Relaxed structures: Pnma YScO3(001) on R-3m Ba2NF(10-14)

2 cells of YScO3(001) on 3 of Ba2NF(10-14), with [010] along [20-2-1]; the film is strained by +4.4% and +1.6% in the plane and −2.1% along its normal. The learned potential PET-MAD placed the film on the substrate, for up to three pairs of terminations. DFT then relaxed up to 6 Å on each side of the interface, with the rest of the substrate held and the rest of the film rigid, and the same atoms of each slab alone.

The interface (48 Ba, 24 F, 24 N, 84 O, 28 Sc and 28 Y atoms), relaxed in r2SCAN+rVV10:
236
Lattice="0 8.0153 0 -11.9303 0 0 0 0 53.76" pbc="T T F"
Ba -11.925 0.511 6.934
Ba -7.949 0.511 6.934
Ba -3.972 0.511 6.934
F -9.929 6.34 7.122
F -5.952 6.34 7.122
F -1.975 6.34 7.122
Ba -7.96 4.147 7.161
Ba -3.983 4.147 7.161
Ba -0.006 4.147 7.161
N -9.937 2.205 7.283
N -5.961 2.205 7.283
N -1.984 2.205 7.283
F -11.925 0.23 9.729
F -7.948 0.23 9.729
F -3.972 0.23 9.729
Ba -9.947 2.364 9.825
Ba -5.97 2.364 9.825
Ba -1.993 2.364 9.825
N -7.954 4.272 9.845
N -3.977 4.272 9.845
N 0 4.272 9.845
Ba -9.944 6.12 9.949
Ba -5.967 6.12 9.949
Ba -1.99 6.12 9.949
Ba -7.953 4.276 12.648
Ba -3.977 4.276 12.648
Ba 0 4.276 12.648
F -9.942 2.158 12.728
F -5.965 2.158 12.728
F -1.988 2.158 12.728
N -9.942 6.165 12.728
N -5.965 6.165 12.728
N -1.988 6.165 12.728
Ba -7.953 0.039 12.809
Ba -3.977 0.039 12.809
Ba 0 0.039 12.809
Ba -9.942 6.249 15.471
Ba -5.965 6.249 15.471
Ba -1.988 6.249 15.471
N -7.953 0.123 15.551
N -3.977 0.123 15.551
N 0 0.123 15.551
Ba -9.942 2.012 15.631
Ba -5.965 2.012 15.631
Ba -1.988 2.012 15.631
F -7.953 4.131 15.551
F -3.977 4.131 15.551
F 0 4.131 15.551
Ba -7.953 0.207 18.293
Ba -3.977 0.207 18.293
Ba 0 0.207 18.293
N -9.942 2.096 18.374
N -5.965 2.096 18.374
N -1.988 2.096 18.374
F -9.942 6.104 18.374
F -5.965 6.104 18.374
F -1.988 6.104 18.374
Ba -7.953 3.985 18.454
Ba -3.977 3.985 18.454
Ba 0 3.985 18.454
Ba -9.942 2.18 21.116
Ba -5.965 2.18 21.116
Ba -1.988 2.18 21.116
F -7.953 0.061 21.197
F -3.977 0.061 21.197
F 0 0.061 21.197
N -7.953 4.069 21.197
N -3.977 4.069 21.197
N 0 4.069 21.197
Ba -9.942 5.958 21.277
Ba -5.965 5.958 21.277
Ba -1.988 5.958 21.277
Ba -3.937 4.098 23.89
Ba -7.942 4.153 23.92
N -5.803 5.936 23.922
F -5.887 2.026 23.992
Ba -11.92 4.138 23.966
N -9.991 6.026 24.019
Ba -7.984 7.96 23.991
F -10.015 2.06 24.098
N -1.992 6.145 24.13
Ba -4.002 7.822 24.2
F -2.021 1.897 24.273
Ba -11.898 7.873 24.251
N -8.207 0.214 26.428
F -0.369 3.659 26.538
F -8.148 3.933 26.549
Ba -6.046 5.988 26.839
Ba -6.147 1.905 26.872
Ba -9.719 6.214 26.864
Ba -9.952 1.948 26.973
Ba -1.813 5.867 27.082
Ba -1.924 1.512 27.216
N -11.803 7.882 27.304
N -4.623 7.961 27.624
F -4.214 4.003 27.847
O -0.651 2.2 29.326
O -0.637 5.533 29.338
O -6.435 2.169 29.384
O -6.463 5.571 29.353
Y -11.791 7.841 29.654
Y -5.489 7.901 29.714
O -2.093 7.881 29.761
O -9.086 3.835 29.911
O -8.024 7.854 30.007
Y -11.317 3.872 30.119
Y -5.188 3.899 30.055
Sc -8.283 1.841 30.249
Sc -8.288 5.851 30.247
Sc -2.379 1.841 30.425
Sc -2.387 5.898 30.395
O -2.92 3.866 30.72
O -10.361 1.355 31.02
O -10.362 6.326 31.022
O -4.322 1.31 31.136
O -4.344 6.39 31.104
O -1.582 1.5 32.124
O -7.626 1.694 32.08
O -5.89 3.861 32.124
O -7.632 6.007 32.079
O -1.583 6.221 32.102
O -11.883 3.857 32.167
Y -8.96 7.859 32.588
Y -3.064 7.861 32.742
Sc -11.497 1.821 32.787
Sc -5.573 1.855 32.772
Sc -11.5 5.894 32.791
Sc -5.581 5.87 32.774
Y -2.14 3.865 33.008
Y -8.059 3.856 33.09
O -5.293 7.866 33.448
O -11.141 7.864 33.464
O -9.763 2.437 33.843
O -3.806 2.412 33.839
O -9.764 5.281 33.844
O -3.802 5.322 33.831
O -6.721 2.406 34.474
O -0.756 2.406 34.474
O -6.721 5.314 34.474
O -0.755 5.314 34.474
O -8.205 7.867 34.777
O -2.24 7.867 34.777
Y -11.122 3.859 35.342
Y -5.157 3.859 35.342
Sc -8.549 1.857 35.465
Sc -2.584 1.857 35.465
Sc -8.549 5.862 35.465
Sc -2.584 5.862 35.465
Y -5.978 7.867 35.589
Y -0.013 7.867 35.589
O -8.892 3.86 36.153
O -2.927 3.86 36.153
O -10.378 1.307 36.458
O -4.413 1.307 36.458
O -10.376 6.414 36.458
O -4.411 6.414 36.458
O -7.396 1.307 37.124
O -1.431 1.307 37.124
O -7.396 6.412 37.124
O -1.431 6.412 37.124
O -11.876 3.86 37.429
O -5.911 3.86 37.429
Y -8.961 7.867 37.994
Y -2.995 7.867 37.994
Sc -11.532 1.858 38.116
Sc -5.567 1.858 38.116
Sc -11.533 5.864 38.116
Sc -5.567 5.864 38.116
Y -8.139 3.86 38.237
Y -2.174 3.86 38.237
O -11.19 7.867 38.804
O -5.225 7.867 38.804
O -9.706 2.406 39.109
O -3.74 2.406 39.109
O -9.704 5.314 39.109
O -3.739 5.314 39.109
O -6.721 2.406 39.776
O -0.756 2.406 39.776
O -6.721 5.314 39.776
O -0.755 5.314 39.776
O -8.205 7.867 40.079
O -2.24 7.867 40.079
Y -11.122 3.859 40.644
Y -5.157 3.859 40.644
Sc -8.549 1.857 40.767
Sc -2.584 1.857 40.767
Sc -8.549 5.862 40.767
Sc -2.584 5.862 40.767
Y -5.978 7.867 40.891
Y -0.013 7.867 40.891
O -8.892 3.86 41.455
O -2.927 3.86 41.455
O -10.378 1.307 41.76
O -4.413 1.307 41.76
O -10.376 6.414 41.76
O -4.411 6.414 41.76
O -7.379 1.268 42.399
O -1.414 1.268 42.399
O -7.38 6.454 42.4
O -1.415 6.454 42.4
O -11.878 3.861 42.735
O -5.912 3.861 42.735
Y -8.993 7.87 43.266
Y -3.028 7.87 43.266
Sc -11.574 1.869 43.406
Sc -5.609 1.869 43.406
Sc -11.576 5.85 43.405
Sc -5.611 5.85 43.405
Y -8.129 3.855 43.613
Y -2.164 3.855 43.613
O -11.183 7.866 44.077
O -5.218 7.866 44.077
O -9.643 2.24 44.26
O -3.678 2.24 44.26
O -9.649 5.466 44.263
O -3.683 5.466 44.263
O -6.794 2.42 45.045
O -0.829 2.42 45.045
O -6.797 5.302 45.049
O -0.832 5.302 45.049
O -8.149 7.867 45.782
O -2.184 7.867 45.782
Sc -8.829 1.87 46.031
Sc -2.864 1.87 46.031
Sc -8.825 5.845 46.027
Sc -2.86 5.845 46.027
Y -11.238 3.863 46.059
Y -5.273 3.863 46.059
Y -11.788 7.864 46.123
Y -5.823 7.864 46.123
O -8.971 3.858 46.435
O -3.006 3.858 46.435
O -10.694 1.64 46.792
O -4.729 1.64 46.792
O -10.688 6.076 46.794
O -4.723 6.076 46.794

The strained slab of Pnma YScO3(001) alone (84 O, 28 Sc and 28 Y atoms), relaxed in r2SCAN+rVV10:
140
Lattice="0 8.0153 0 -11.9303 0 0 0 0 30.72" pbc="T T F"
O -6.417 2.072 6.705
O -0.491 2.079 6.702
O -6.419 5.643 6.702
O -0.488 5.631 6.703
O -2.242 7.863 6.986
O -8.061 7.865 7.161
Y -5.809 7.864 7.325
Y -11.301 3.854 7.353
Y -5.308 3.859 7.374
Sc -8.284 1.847 7.487
Sc -2.341 1.828 7.456
Sc -8.286 5.868 7.487
Sc -2.338 5.883 7.455
Y -11.919 7.866 7.516
O -8.969 3.858 7.698
O -2.992 3.856 7.757
O -10.316 1.298 8.419
O -4.352 1.293 8.423
O -10.316 6.42 8.42
O -4.354 6.417 8.421
O -1.47 1.377 9.189
O -1.473 6.331 9.19
O -7.532 1.557 9.283
O -7.531 6.159 9.282
O -11.924 3.856 9.397
O -5.914 3.857 9.409
Y -8.986 7.865 9.866
Y -3.038 7.862 9.887
Sc -11.497 1.846 10.082
Sc -5.56 1.84 10.071
Sc -11.496 5.867 10.081
Sc -5.562 5.874 10.072
Y -8.121 3.856 10.213
Y -2.168 3.858 10.217
O -11.192 7.864 10.735
O -5.269 7.865 10.727
O -9.757 2.447 11.086
O -3.765 2.427 11.06
O -9.757 5.265 11.086
O -3.765 5.288 11.06
O -6.741 2.403 11.722
O -0.776 2.403 11.722
O -6.741 5.311 11.722
O -0.776 5.311 11.722
O -8.226 7.864 12.025
O -2.261 7.864 12.025
Y -11.142 3.856 12.59
Y -5.177 3.856 12.59
Sc -8.569 1.854 12.713
Sc -2.604 1.854 12.713
Sc -8.57 5.859 12.713
Sc -2.604 5.859 12.713
Y -5.999 7.864 12.837
Y -0.034 7.864 12.837
O -8.913 3.857 13.401
O -2.948 3.857 13.401
O -10.399 1.304 13.706
O -4.433 1.304 13.706
O -10.397 6.411 13.706
O -4.432 6.411 13.706
O -7.417 1.304 14.372
O -1.451 1.304 14.372
O -7.416 6.409 14.372
O -1.451 6.409 14.372
O -11.896 3.857 14.677
O -5.931 3.857 14.677
Y -8.981 7.864 15.242
Y -3.016 7.864 15.242
Sc -11.552 1.855 15.364
Sc -5.587 1.855 15.364
Sc -11.553 5.861 15.364
Sc -5.588 5.861 15.364
Y -8.159 3.857 15.485
Y -2.194 3.857 15.485
O -11.21 7.864 16.052
O -5.245 7.864 16.052
O -9.726 2.403 16.357
O -3.761 2.403 16.357
O -9.724 5.311 16.357
O -3.759 5.311 16.357
O -6.741 2.403 17.024
O -0.776 2.403 17.024
O -6.741 5.311 17.024
O -0.776 5.311 17.024
O -8.226 7.864 17.327
O -2.261 7.864 17.327
Y -11.142 3.856 17.892
Y -5.177 3.856 17.892
Sc -8.569 1.854 18.015
Sc -2.604 1.854 18.015
Sc -8.57 5.859 18.015
Sc -2.604 5.859 18.015
Y -5.999 7.864 18.139
Y -0.034 7.864 18.139
O -8.913 3.857 18.703
O -2.948 3.857 18.703
O -10.399 1.304 19.008
O -4.433 1.304 19.008
O -10.397 6.411 19.008
O -4.432 6.411 19.008
O -7.4 1.265 19.647
O -1.435 1.265 19.647
O -7.401 6.451 19.648
O -1.435 6.451 19.648
O -11.898 3.858 19.983
O -5.933 3.858 19.983
Y -9.013 7.867 20.514
Y -3.048 7.867 20.514
Sc -11.595 1.866 20.654
Sc -5.63 1.866 20.654
Sc -11.596 5.847 20.653
Sc -5.631 5.847 20.653
Y -8.149 3.852 20.861
Y -2.184 3.852 20.861
O -11.203 7.863 21.325
O -5.238 7.863 21.325
O -9.663 2.237 21.508
O -3.698 2.237 21.508
O -9.669 5.463 21.511
O -3.704 5.463 21.511
O -6.814 2.417 22.293
O -0.849 2.417 22.293
O -6.817 5.299 22.297
O -0.852 5.299 22.297
O -8.17 7.864 23.03
O -2.205 7.864 23.03
Sc -8.85 1.867 23.279
Sc -2.884 1.867 23.279
Y -11.259 3.86 23.307
Y -5.294 3.86 23.307
Sc -8.846 5.842 23.275
Sc -2.88 5.842 23.275
Y -11.808 7.861 23.371
Y -5.843 7.861 23.371
O -8.991 3.855 23.683
O -3.026 3.855 23.683
O -10.714 1.637 24.04
O -4.749 1.637 24.04
O -10.709 6.073 24.043
O -4.744 6.073 24.043
